Relaxed structures: KTaO3/Ba0.5Pb0.5TiO3 on KTaO3(001)

Each layer is strained to the substrate's lattice, and an alloy is one ordered cell. In a superlattice, the layers' middles were held while the interfaces relaxed.

A superlattice of the two layers (Ba5K13O72Pb6Ta13Ti11), relaxed in r2SCAN:
120
Lattice="5.643 0 0 0 5.643 0 0 0 47.6351" pbc="T T T"
O 1.367 1.405 0.024
O 4.197 1.411 0.009
O 1.367 4.238 0.024
O 4.198 4.231 0.009
Ba 2.874 0 1.97
O 5.631 0 1.979
Pb 0.2 2.822 2.015
O 2.709 2.822 1.974
Ti 0.098 0 3.916
O 1.34 1.41 3.946
O 1.34 4.233 3.946
O 4.176 1.426 3.953
Ti 2.97 2.821 3.967
O 4.176 4.217 3.953
Ba 2.852 0 5.927
O 5.64 0 5.935
O 2.737 2.821 5.918
Pb 0.145 2.821 5.95
Ti 0 0 7.891
O 1.403 1.419 7.891
O 4.24 1.419 7.891
Ti 2.821 2.821 7.891
O 1.403 4.224 7.891
O 4.24 4.224 7.891
O 0 0 9.864
Ba 2.822 0 9.864
Pb 0 2.822 9.864
O 2.821 2.822 9.864
Ti 0 0 11.837
O 1.403 1.419 11.837
O 4.24 1.419 11.837
Ti 2.821 2.821 11.837
O 1.403 4.224 11.837
O 4.24 4.224 11.837
O 0 0 13.81
Ba 2.821 0 13.81
Pb 0 2.821 13.81
O 2.822 2.821 13.81
Ti 5.563 0 15.791
O 1.447 1.431 15.788
O 4.278 1.405 15.784
Ti 2.752 2.821 15.782
O 1.447 4.212 15.788
O 4.278 4.238 15.784
Pb 0.119 2.822 17.734
O 0.006 0 17.757
Ba 2.838 0 17.783
O 2.776 2.822 17.77
Ti 0.095 0 19.738
O 1.322 1.423 19.731
O 4.204 1.436 19.728
Ti 2.994 2.821 19.73
O 1.322 4.22 19.731
O 4.204 4.207 19.728
Pb 0.212 2.821 21.505
K 2.864 0 21.666
O 5.633 0 21.722
O 2.724 2.821 21.719
Ta 0.052 0 23.688
O 1.384 1.42 23.697
O 4.212 1.408 23.695
Ta 2.891 2.821 23.697
O 1.384 4.224 23.697
O 4.212 4.234 23.695
K 2.828 0 25.699
O 5.634 0 25.694
K 0.013 2.821 25.699
O 2.813 2.821 25.691
Ta 5.635 0 27.684
O 1.412 1.41 27.687
O 4.233 1.412 27.686
Ta 2.814 2.821 27.688
O 1.413 4.233 27.687
O 4.233 4.231 27.686
K 2.819 0 29.682
O 5.641 0 29.681
O 2.821 2.822 29.681
K 5.641 2.822 29.682
Ta 0 0 31.675
O 1.411 1.411 31.675
O 4.232 1.411 31.676
Ta 2.821 2.821 31.675
O 1.411 4.232 31.675
O 4.232 4.232 31.676
O 0.001 0 33.67
K 2.822 0 33.67
K 0 2.821 33.67
O 2.821 2.821 33.67
Ta 0 0 35.665
O 1.411 1.411 35.666
O 4.232 1.411 35.665
Ta 2.821 2.821 35.665
O 1.411 4.232 35.666
O 4.232 4.232 35.665
K 2.821 0 37.66
O 5.642 0 37.66
K 0 2.822 37.66
O 2.822 2.822 37.66
Ta 2.823 2.821 39.637
Ta 0.001 0 39.666
O 1.411 1.413 39.653
O 4.23 1.412 39.652
O 1.412 4.231 39.653
O 4.23 4.231 39.652
K 2.82 0 41.644
O 5.641 0 41.644
O 2.825 2.821 41.643
K 5.641 2.821 41.644
O 1.419 1.411 43.634
O 4.237 1.413 43.643
Ta 2.812 2.821 43.604
O 1.419 4.233 43.634
O 4.237 4.229 43.643
Ta 5.635 0 43.669
O 0.007 0 45.634
K 2.841 0 45.63
K 0.021 2.822 45.644
O 2.8 2.822 45.623
Ti 0.105 0 47.568
Ta 2.914 2.821 47.561
